Relaxed structures: C2/m CuAl(10-1) on Fddd TiSi2(010)

2 cells of CuAl(10-1) on 4 of TiSi2(010), with [010] along [30-1]; the film is strained by +3.0% and −0.8% in the plane and −0.5% along its normal. The learned potential PET-MAD placed the film on the substrate, for up to three pairs of terminations. DFT then relaxed up to 6 Å on each side of the interface, with the rest of the substrate held and the rest of the film rigid, and the same atoms of each slab alone.

The interface (40 Al, 40 Cu, 48 Si and 24 Ti atoms), relaxed in r2SCAN+rVV10:
152
Lattice="7.1659 4.2541 0 -4.7772 8.5082 0 0 0 38.4" pbc="T T F"
Si 1.184 6.37 6.824
Si 5.962 6.37 6.824
Si -1.204 10.623 6.824
Si 3.573 10.623 6.824
Ti -2.383 4.252 7.357
Ti 2.394 4.252 7.357
Ti -4.772 8.506 7.357
Ti 0.005 8.506 7.357
Si 1.194 2.13 8.099
Si -1.194 6.384 8.099
Si 3.583 6.384 8.099
Si 1.194 10.638 8.099
Si 0.002 4.255 8.503
Si 4.779 4.255 8.503
Si -2.387 8.509 8.503
Si 2.391 8.509 8.503
Ti 3.581 2.128 9.431
Ti 1.192 6.383 9.431
Ti 5.969 6.383 9.431
Ti 3.581 10.636 9.431
Si -0.001 0.001 10.114
Si -2.389 4.255 10.114
Si 2.388 4.255 10.114
Si -0.001 8.509 10.114
Si 1.191 2.126 10.671
Si -1.198 6.38 10.671
Si 3.579 6.38 10.671
Si 1.191 10.634 10.671
Ti 0 4.255 11.404
Ti 4.778 4.255 11.404
Ti -2.388 8.509 11.404
Ti 2.389 8.509 11.404
Si -1.194 2.127 12.128
Si 3.583 2.127 12.128
Si -3.583 6.381 12.128
Si 1.194 6.381 12.128
Si 0 0 12.75
Si -2.389 4.254 12.75
Si 2.389 4.254 12.75
Si 0 8.508 12.75
Ti 1.195 2.126 13.469
Ti -1.2 6.385 13.466
Ti 3.579 6.386 13.478
Ti 1.193 10.634 13.475
Si 4.78 4.259 14.145
Si 0 4.259 14.171
Si -2.387 8.512 14.229
Si 2.39 8.514 14.189
Si -1.186 2.117 14.796
Si -3.58 6.384 14.79
Si 1.189 6.389 14.778
Si -1.185 10.632 14.808
Ti 2.385 4.261 15.51
Ti 0.004 8.508 15.537
Ti 4.771 8.501 15.516
Ti -4.763 8.508 15.564
Si 1.226 2.117 16.322
Si -1.202 6.385 16.285
Si 1.216 10.625 16.327
Si 3.58 6.383 16.383
Si -0.025 4.236 16.734
Si 4.784 4.218 16.654
Si 2.373 8.507 16.797
Si -2.363 8.499 16.89
Ti -3.547 6.331 17.545
Ti 1.178 6.345 17.512
Ti 5.99 6.305 17.532
Ti -1.168 10.649 17.603
Si 2.377 4.253 18.066
Si 4.815 8.422 18.083
Si 0.054 8.505 18.124
Si 2.432 12.664 18.253
Al 1.144 2.212 19.028
Cu 3.407 6.62 19.097
Al 4.702 4.426 19.155
Cu -0.108 4.492 19.179
Al -1.614 7.126 19.403
Al 2.104 9.237 19.453
Cu 0.837 7.142 20.108
Cu -2.697 5.049 20.187
Cu -3.996 7.148 20.22
Al -1.603 2.863 20.278
Cu -0.366 9.332 20.262
Cu 3.159 2.925 20.43
Al 1.962 5.091 20.434
Cu -0.403 0.807 20.464
Al -2.723 9.218 21.136
Al 0.821 11.353 21.163
Cu 0.718 3.063 21.378
Cu 4.281 5.202 21.434
Al 3.072 7.457 21.549
Al -0.554 5.306 21.573
Al 0.352 7.934 22.342
Al -3.24 5.831 22.38
Cu -4.481 8.061 22.581
Cu -0.892 10.183 22.618
Al -1.011 1.894 22.883
Al 2.578 3.984 22.919
Cu 1.425 1.798 23.523
Cu 5.011 3.933 23.534
Cu 0.187 3.99 23.664
Cu 3.771 6.119 23.682
Al -2.196 8.238 23.69
Al 1.394 10.371 23.703
Cu -1.041 6.177 23.794
Cu 2.539 8.3 23.773
Al -2.192 3.975 24.469
Al 1.391 6.102 24.469
Cu -3.473 6.272 24.783
Cu 0.11 8.399 24.783
Al -4.74 8.511 24.992
Al -1.157 10.638 24.992
Al 0.929 2.685 25.752
Al 4.512 4.812 25.752
Cu -0.337 4.927 25.96
Cu 3.246 7.054 25.96
Al -1.62 7.227 26.275
Al 1.963 9.354 26.275
Cu -2.762 5.003 26.859
Cu 0.821 7.13 26.859
Cu -4.006 7.202 27.014
Cu -0.423 9.329 27.014
Al -1.616 2.949 27.136
Al 1.966 5.076 27.136
Cu -0.461 0.886 27.195
Cu 3.122 3.013 27.195
Al -2.786 9.276 27.865
Al 0.797 11.403 27.865
Cu 0.707 3.064 28.144
Cu 4.29 5.191 28.144
Al -0.598 5.376 28.356
Al 2.985 7.503 28.356
Al 0.25 8.057 29.044
Al 3.833 10.184 29.044
Cu -4.527 8.113 29.276
Cu -0.944 10.24 29.276
Al -1.017 1.865 29.759
Al 2.566 3.992 29.759
Cu 1.384 1.844 30.342
Cu 4.967 3.971 30.342
Cu 0.144 4.051 30.349
Cu 3.727 6.178 30.349
Cu -1.089 6.213 30.575
Cu 2.494 8.34 30.575
Al -2.258 8.296 30.71
Al 1.325 10.424 30.71
Al -2.258 4.066 30.897
Al 1.325 6.193 30.897
Cu -3.511 6.295 31.405
Cu 0.072 8.422 31.405
Al -0.004 0.01 31.677
Al 3.579 2.137 31.677

The strained slab of C2/m CuAl(10-1) alone (40 Al and 40 Cu atoms), relaxed in r2SCAN+rVV10:
80
Lattice="7.1659 4.2541 0 -4.7772 8.5082 0 0 0 25.92" pbc="T T F"
Al 0.986 2.65 6.628
Al 4.572 4.779 6.628
Cu -0.285 4.86 6.888
Cu 3.299 6.988 6.888
Al -1.534 7.084 7.397
Al 2.049 9.211 7.397
Al -1.534 2.857 7.598
Al 2.05 4.984 7.588
Cu -2.709 4.948 7.737
Cu 0.875 7.074 7.739
Cu -0.4 0.808 7.996
Cu 3.182 2.936 7.999
Cu -3.937 7.109 7.954
Cu -0.354 9.237 7.953
Al -2.78 9.3 8.591
Al 0.803 11.428 8.591
Cu 0.728 3.046 9.045
Cu 4.311 5.174 9.044
Al -0.455 5.235 9.259
Al 3.125 7.361 9.259
Al -3.184 5.756 9.965
Al 0.398 7.884 9.966
Cu -4.499 8.091 10.176
Cu -0.916 10.217 10.177
Al -1.011 1.88 10.444
Al 2.572 4.007 10.441
Cu 1.432 1.772 11.133
Cu 5.015 3.899 11.132
Al -2.179 8.221 11.21
Al 1.404 10.348 11.209
Cu 0.206 3.954 11.306
Cu 3.789 6.081 11.306
Cu -1.032 6.159 11.442
Cu 2.551 8.287 11.443
Al -2.182 3.951 12.055
Al 1.401 6.078 12.055
Cu -3.463 6.249 12.369
Cu 0.12 8.376 12.369
Al -4.73 8.487 12.578
Al -1.147 10.614 12.578
Al 0.939 2.662 13.338
Al 4.522 4.789 13.338
Cu -0.327 4.903 13.546
Cu 3.256 7.03 13.546
Al -1.61 7.203 13.862
Al 1.973 9.33 13.862
Cu -2.752 4.98 14.445
Cu 0.831 7.107 14.445
Cu -3.996 7.179 14.6
Cu -0.413 9.306 14.6
Al -1.607 2.925 14.722
Al 1.976 5.053 14.722
Cu -0.451 0.862 14.781
Cu 3.132 2.989 14.781
Al -2.776 9.252 15.451
Al 0.807 11.379 15.451
Cu 0.716 3.041 15.73
Cu 4.299 5.168 15.73
Al -0.588 5.353 15.943
Al 2.995 7.479 15.943
Al 0.26 8.034 16.631
Al 3.843 10.161 16.631
Cu -4.517 8.089 16.862
Cu -0.934 10.216 16.862
Al -1.008 1.842 17.346
Al 2.575 3.969 17.346
Cu 1.393 1.821 17.928
Cu 4.976 3.948 17.928
Cu 0.154 4.027 17.936
Cu 3.737 6.154 17.936
Cu -1.079 6.189 18.162
Cu 2.504 8.316 18.162
Al -2.248 8.273 18.296
Al 1.335 10.4 18.296
Al -2.249 4.042 18.483
Al 1.334 6.169 18.483
Cu -3.501 6.272 18.991
Cu 0.082 8.399 18.991
Al -1.189 10.622 19.264
Al 2.394 12.749 19.264

The interface (40 Al, 40 Cu, 48 Si and 24 Ti atoms), relaxed in r2SCAN+rVV10:
152
Lattice="7.1659 4.2541 0 -4.7772 8.5082 0 0 0 38.4" pbc="T T F"
Si 1.184 6.37 6.887
Si 5.962 6.37 6.887
Si -1.204 10.623 6.887
Si 3.573 10.623 6.887
Ti -2.383 4.252 7.421
Ti 2.394 4.252 7.421
Ti -4.772 8.506 7.421
Ti 0.005 8.506 7.421
Si 1.194 2.13 8.163
Si -1.194 6.384 8.163
Si 3.583 6.384 8.163
Si 1.194 10.638 8.163
Si 0.002 4.255 8.566
Si 4.779 4.255 8.566
Si -2.387 8.509 8.566
Si 2.391 8.509 8.566
Ti 3.581 2.128 9.494
Ti 1.192 6.383 9.494
Ti 5.969 6.383 9.494
Ti 3.581 10.636 9.494
Si -0.001 0.001 10.177
Si -2.389 4.255 10.177
Si 2.388 4.255 10.177
Si -0.001 8.509 10.177
Si 1.191 2.126 10.735
Si -1.198 6.38 10.735
Si 3.579 6.38 10.735
Si 1.191 10.634 10.735
Ti 0 4.255 11.468
Ti 4.778 4.255 11.468
Ti -2.388 8.509 11.468
Ti 2.389 8.509 11.468
Si -1.194 2.127 12.192
Si 3.583 2.127 12.192
Si -3.583 6.381 12.192
Si 1.194 6.381 12.192
Si 0 0 12.813
Si -2.389 4.254 12.813
Si 2.389 4.254 12.813
Si 0 8.508 12.813
Ti 1.193 2.13 13.531
Ti -1.194 6.378 13.53
Ti 3.58 6.384 13.527
Ti 1.194 10.636 13.536
Si 0.002 4.259 14.235
Si 4.775 4.261 14.216
Si -2.385 8.511 14.203
Si 2.393 8.512 14.231
Si -1.195 2.131 14.852
Si 3.584 2.127 14.867
Si -3.576 6.385 14.876
Si 1.193 6.392 14.854
Ti -0.001 0.013 15.602
Ti -2.382 4.251 15.598
Ti 2.383 4.266 15.588
Ti 0.003 8.511 15.64
Si 1.211 10.638 16.338
Si 1.198 2.14 16.358
Si -1.188 6.369 16.369
Si 3.582 6.384 16.387
Si 4.763 4.242 16.735
Si -2.397 8.506 16.697
Si -0.006 4.25 16.815
Si 2.408 8.511 16.788
Ti 5.975 6.346 17.603
Ti 1.214 6.376 17.625
Ti -3.562 6.376 17.712
Ti -1.204 10.623 17.659
Si 2.409 4.263 18.205
Si 4.752 8.388 18.238
Si 0.033 0.031 18.308
Si 0.052 8.48 18.367
Al 1.155 10.718 19.012
Al -1.166 6.332 19.066
Cu 3.481 6.444 19.145
Al 1.144 2.233 19.222
Al -2.356 8.524 19.229
Cu -0.003 4.305 19.274
Al 4.747 4.44 19.336
Al 2.426 8.614 19.416
Cu 0.811 7.112 20.426
Cu -2.677 5.02 20.494
Cu -3.983 7.102 20.54
Al 5.572 7.075 20.474
Cu -0.354 9.322 20.613
Cu 3.193 2.939 20.726
Al 1.991 5.068 20.651
Cu -0.389 0.789 20.825
Cu 0.714 3.083 21.608
Al -2.789 9.361 21.607
Al 0.811 11.43 21.561
Cu 4.298 5.197 21.666
Al -0.534 5.301 21.778
Al 3.115 7.42 21.805
Al 0.389 7.902 22.643
Al -3.197 5.801 22.672
Cu -4.429 7.998 22.905
Cu -0.844 10.156 22.916
Al -0.986 1.883 23.14
Al 2.611 3.955 23.167
Cu 5.042 3.926 23.847
Cu 1.439 1.793 23.866
Cu 0.216 3.982 23.919
Cu 3.798 6.097 23.953
Al -2.16 8.221 24
Al 1.429 10.348 24.004
Cu -1.002 6.143 24.074
Cu 2.579 8.265 24.062
Al -2.161 3.959 24.75
Al 1.422 6.086 24.75
Cu -3.443 6.257 25.064
Cu 0.14 8.384 25.064
Al -4.71 8.495 25.273
Al -1.127 10.622 25.273
Al 0.96 2.67 26.033
Al 4.543 4.797 26.033
Cu -0.306 4.911 26.241
Cu 3.277 7.038 26.241
Al -1.59 7.211 26.557
Al 1.993 9.338 26.557
Cu -2.731 4.991 27.118
Cu 0.851 7.118 27.118
Cu -3.98 7.201 27.306
Cu -0.397 9.328 27.306
Al -1.591 2.934 27.412
Al 1.992 5.061 27.412
Cu -0.423 0.854 27.523
Cu 3.16 2.981 27.523
Al -2.739 9.234 28.167
Al 0.844 11.361 28.167
Cu 0.704 3.104 28.351
Cu 4.286 5.231 28.351
Al -0.578 5.372 28.639
Al 3.005 7.499 28.639
Al -3.315 5.923 29.285
Al 0.268 8.05 29.285
Cu -4.49 8.084 29.776
Cu -0.907 10.211 29.776
Al -0.974 1.816 30.016
Al 2.609 3.943 30.016
Cu 1.423 1.812 30.337
Cu 5.006 3.939 30.337
Cu 0.184 4.002 30.595
Cu 3.767 6.129 30.595
Cu -1.058 6.181 30.86
Al -2.244 8.29 30.938
Cu 2.525 8.308 30.86
Al 1.339 10.417 30.938
Al -2.217 4.011 31.098
Al 1.366 6.138 31.098
Cu -3.45 6.189 31.613
Cu 0.133 8.316 31.613

The strained slab of C2/m CuAl(10-1) alone (40 Al and 40 Cu atoms), relaxed in r2SCAN+rVV10:
80
Lattice="7.1659 4.2541 0 -4.7772 8.5082 0 0 0 25.92" pbc="T T F"
Al -2.024 9.399 6.473
Al 0.279 10.848 6.509
Al 0.949 2.657 7.03
Al 4.629 4.825 7.036
Cu -0.253 4.846 7.343
Cu 3.315 6.962 7.356
Al -1.515 7.054 7.647
Al 2.086 9.193 7.682
Al -1.526 2.87 8.092
Al 2.071 4.968 8.089
Cu -2.689 4.947 8.228
Cu 0.905 7.041 8.263
Cu -3.927 7.112 8.379
Cu -0.318 9.211 8.425
Cu 3.214 2.889 8.479
Cu -0.382 0.828 8.588
Al -2.76 9.261 9.168
Al 0.845 11.429 9.172
Cu 0.767 3.047 9.498
Cu 4.321 5.163 9.497
Al -0.441 5.272 9.702
Al 3.122 7.382 9.708
Al -3.181 5.793 10.419
Al 0.402 7.901 10.442
Cu -4.454 8.055 10.672
Cu -0.879 10.191 10.682
Al -0.99 1.885 10.933
Al 2.597 4.002 10.923
Cu 1.452 1.77 11.622
Cu 5.044 3.903 11.624
Al -2.153 8.213 11.723
Al 1.432 10.34 11.713
Cu 0.23 3.958 11.772
Cu 3.811 6.084 11.771
Cu -1.003 6.144 11.921
Cu 2.581 8.273 11.923
Al -2.155 3.946 12.533
Al 1.428 6.073 12.533
Cu -3.436 6.244 12.847
Cu 0.147 8.371 12.847
Al -4.703 8.482 13.056
Al -1.12 10.609 13.056
Al 0.966 2.657 13.816
Al 4.549 4.784 13.816
Cu -0.3 4.899 14.024
Cu 3.283 7.026 14.024
Al -1.583 7.198 14.339
Al 2 9.325 14.339
Cu -2.725 4.978 14.901
Cu 0.858 7.105 14.901
Cu -3.973 7.188 15.089
Cu -0.39 9.315 15.089
Al -1.585 2.921 15.195
Al 1.998 5.048 15.195
Cu -0.416 0.841 15.306
Cu 3.167 2.968 15.306
Al -2.732 9.221 15.95
Al 0.851 11.348 15.95
Cu 0.71 3.091 16.134
Cu 4.293 5.218 16.134
Al -0.571 5.359 16.422
Al 3.012 7.486 16.422
Al -3.308 5.911 17.068
Al 0.275 8.038 17.068
Cu -4.483 8.071 17.559
Cu -0.9 10.198 17.559
Al -0.967 1.803 17.799
Al 2.616 3.93 17.799
Cu 1.43 1.799 18.12
Cu 5.013 3.926 18.12
Cu 0.191 3.989 18.378
Cu 3.774 6.116 18.378
Cu -1.052 6.168 18.643
Cu 2.531 8.295 18.643
Al -2.238 8.277 18.72
Al 1.345 10.404 18.72
Al -2.211 3.998 18.881
Al 1.372 6.125 18.881
Cu -3.444 6.177 19.396
Cu 0.139 8.304 19.396

The interface (40 Al, 40 Cu, 48 Si and 24 Ti atoms), relaxed in r2SCAN+rVV10:
152
Lattice="7.1659 4.2541 0 -4.7772 8.5082 0 0 0 38.4" pbc="T T F"
Si 1.184 6.37 6.598
Si 5.962 6.37 6.598
Si -1.204 10.623 6.598
Si 3.573 10.623 6.598
Ti -2.383 4.252 7.131
Ti 2.394 4.252 7.131
Ti -4.772 8.506 7.131
Ti 0.005 8.506 7.131
Si 1.194 2.13 7.873
Si -1.194 6.384 7.873
Si 3.583 6.384 7.873
Si 1.194 10.638 7.873
Si 0.002 4.255 8.277
Si 4.779 4.255 8.277
Si -2.387 8.509 8.277
Si 2.391 8.509 8.277
Ti 3.581 2.128 9.205
Ti 1.192 6.383 9.205
Ti 5.969 6.383 9.205
Ti 3.581 10.636 9.205
Si -0.001 0.001 9.888
Si -2.389 4.255 9.888
Si 2.388 4.255 9.888
Si -0.001 8.509 9.888
Si 1.191 2.126 10.445
Si -1.198 6.38 10.445
Si 3.579 6.38 10.445
Si 1.191 10.634 10.445
Ti 0 4.255 11.178
Ti 4.778 4.255 11.178
Ti -2.388 8.509 11.178
Ti 2.389 8.509 11.178
Si -1.194 2.127 11.903
Si 3.583 2.127 11.903
Si -3.583 6.381 11.903
Si 1.194 6.381 11.903
Si 0 0 12.524
Si -2.389 4.254 12.524
Si 2.389 4.254 12.524
Si 0 8.508 12.524
Ti 1.19 2.131 13.249
Ti 1.193 10.632 13.239
Ti -1.19 6.378 13.251
Ti 3.585 6.382 13.302
Si 0.002 4.256 14.013
Si 4.787 4.253 13.983
Si -2.387 8.508 13.953
Si 2.379 8.509 13.965
Si 3.581 2.135 14.547
Si 3.585 10.629 14.538
Si -1.19 2.129 14.589
Si 1.198 6.375 14.592
Ti 2.41 4.254 15.349
Ti -4.772 8.501 15.291
Ti -0.012 8.506 15.28
Ti 4.768 8.517 15.316
Si 1.197 10.623 16.004
Si 1.176 2.135 16.079
Si -1.171 6.379 16.175
Si 3.603 6.381 16.183
Si -2.413 8.529 16.531
Si 0.006 4.242 16.619
Si 4.817 4.232 16.616
Si 2.361 8.508 16.591
Ti 3.576 2.135 17.268
Ti -3.56 6.348 17.254
Ti 1.205 6.372 17.336
Ti -1.173 2.115 17.353
Si -0.085 8.435 17.825
Si -4.691 8.526 17.836
Si -2.295 4.257 17.892
Si 2.249 4.201 17.973
Cu -1.212 6.407 18.751
Cu 2.044 9.077 18.926
Al 5.295 3.273 19.139
Al -2.869 9.538 19.238
Cu -0.453 9.57 19.811
Cu 2.982 11.572 19.783
Cu -0.558 1.06 19.899
Cu 2.982 3.138 19.919
Cu 1.772 5.326 19.989
Al 0.635 7.383 20.024
Cu 5.338 7.437 19.963
Al 4.176 9.558 20.032
Al 0.565 3.183 20.666
Al 4.177 5.333 20.653
Cu -0.638 5.397 21.006
Cu 2.925 7.528 20.97
Al -1.885 7.633 21.124
Al 1.665 9.793 21.264
Al -1.051 10.315 21.995
Al 2.555 12.454 21.962
Cu 2.466 4.086 22.145
Cu 6.065 6.2 22.174
Al 1.205 6.355 22.523
Al 4.783 8.482 22.479
Cu 0.039 4.164 23.14
Cu 3.633 6.3 23.126
Al 1.203 2.1 23.238
Al 4.775 4.227 23.237
Cu -1.189 6.351 23.283
Cu 2.396 8.473 23.297
Cu -2.421 8.531 23.384
Cu 1.155 10.676 23.453
Al 0.014 8.449 24.041
Al 3.604 10.575 24.031
Cu 3.506 2.252 24.368
Cu 7.089 4.378 24.368
Al 2.239 4.49 24.577
Al 5.822 6.617 24.577
Al -0.451 5.046 25.337
Al 3.132 7.173 25.337
Cu -1.717 7.287 25.545
Cu 1.866 9.414 25.545
Al 1.777 1.079 25.861
Al 5.36 3.206 25.861
Cu -0.559 9.482 26.528
Cu 3.024 11.609 26.528
Cu 2.98 3.175 26.624
Cu 6.563 5.302 26.624
Al 0.587 7.432 26.666
Al 4.17 9.559 26.666
Cu 1.744 5.366 26.805
Cu 5.327 7.493 26.805
Al 0.625 3.107 27.433
Al 4.208 5.235 27.433
Cu -0.709 5.488 27.69
Cu 2.874 7.615 27.69
Al -1.972 7.732 27.974
Al 1.611 9.86 27.974
Al -1.126 10.407 28.681
Al 2.456 12.534 28.681
Cu 2.457 4.09 28.931
Cu 6.04 6.217 28.931
Al 1.157 6.391 29.291
Al 4.74 8.518 29.291
Cu 0.019 4.168 29.669
Cu 3.602 6.295 29.669
Cu -1.24 6.412 30.024
Cu 2.343 8.539 30.024
Cu -2.481 8.594 30.181
Cu 1.102 10.721 30.181
Al 1.118 2.173 30.36
Al 4.701 4.3 30.36
Al -0.059 8.557 30.601
Al 3.524 10.684 30.601
Cu 3.443 2.313 31.032
Cu 7.026 4.44 31.032
Al 2.143 4.541 31.416
Al 5.726 6.668 31.416
Al -0.559 4.966 31.894
Al 3.024 7.093 31.894

The strained slab of C2/m CuAl(10-1) alone (40 Al and 40 Cu atoms), relaxed in r2SCAN+rVV10:
80
Lattice="7.1659 4.2541 0 -4.7772 8.5082 0 0 0 25.92" pbc="T T F"
Cu -1.63 7.293 6.532
Cu 1.953 9.42 6.532
Al -2.874 9.484 6.945
Al 0.708 11.611 6.945
Al -2.859 5.241 7.242
Cu -4.037 7.322 7.25
Al 0.724 7.368 7.242
Cu -0.454 9.449 7.25
Cu -0.492 0.976 7.488
Cu 3.091 3.103 7.488
Cu -1.735 3.17 7.77
Cu 1.848 5.297 7.77
Al 0.673 3.156 8.107
Al 4.255 5.283 8.107
Cu -0.592 5.408 8.357
Cu 2.991 7.535 8.357
Al -1.778 7.589 8.839
Al 1.805 9.716 8.839
Al -4.507 8.124 9.488
Al -0.924 10.251 9.488
Cu -1 1.873 9.737
Cu 2.583 4 9.737
Al -2.348 4.271 9.952
Al 1.235 6.398 9.952
Cu 0.112 4.146 10.582
Cu 3.695 6.273 10.582
Al 1.288 2.058 10.699
Al 4.871 4.185 10.699
Cu -1.102 6.294 10.815
Cu 2.481 8.421 10.815
Cu -2.351 8.512 10.999
Cu 1.232 10.639 10.999
Al -3.489 6.289 11.538
Al 0.094 8.416 11.538
Cu -0.01 0.097 11.882
Cu 3.572 2.224 11.882
Al -1.277 2.336 12.091
Al 2.306 4.463 12.091
Al -0.385 5.019 12.85
Al 3.198 7.146 12.85
Cu -1.651 7.26 13.059
Cu 1.932 9.387 13.059
Al -2.934 9.56 13.374
Al 0.649 11.687 13.374
Cu -4.076 7.327 14.042
Cu -0.493 9.454 14.042
Cu -0.536 1.021 14.137
Cu 3.047 3.148 14.137
Al -2.93 5.278 14.179
Al 0.653 7.405 14.179
Cu -1.772 3.212 14.319
Cu 1.81 5.339 14.319
Al 0.691 3.08 14.946
Al 4.274 5.207 14.946
Cu -0.643 5.461 15.203
Cu 2.94 7.588 15.203
Al -1.906 7.705 15.487
Al 1.677 9.832 15.487
Al -1.06 10.38 16.195
Al 2.523 12.507 16.195
Cu -1.059 1.936 16.444
Cu 2.523 4.063 16.444
Al -2.359 4.237 16.805
Al 1.224 6.364 16.805
Cu 0.085 4.141 17.183
Cu 3.668 6.268 17.183
Cu -1.174 6.385 17.537
Cu 2.409 8.512 17.537
Cu -2.415 8.567 17.695
Cu 1.168 10.694 17.695
Al 1.184 2.146 17.873
Al 4.767 4.273 17.873
Al -3.576 6.403 18.114
Al 0.007 8.53 18.114
Cu -0.074 0.159 18.546
Cu 3.509 2.286 18.546
Al 2.209 4.514 18.93
Al 5.792 6.641 18.93
Al -0.493 4.939 19.407
Al 3.09 7.066 19.407
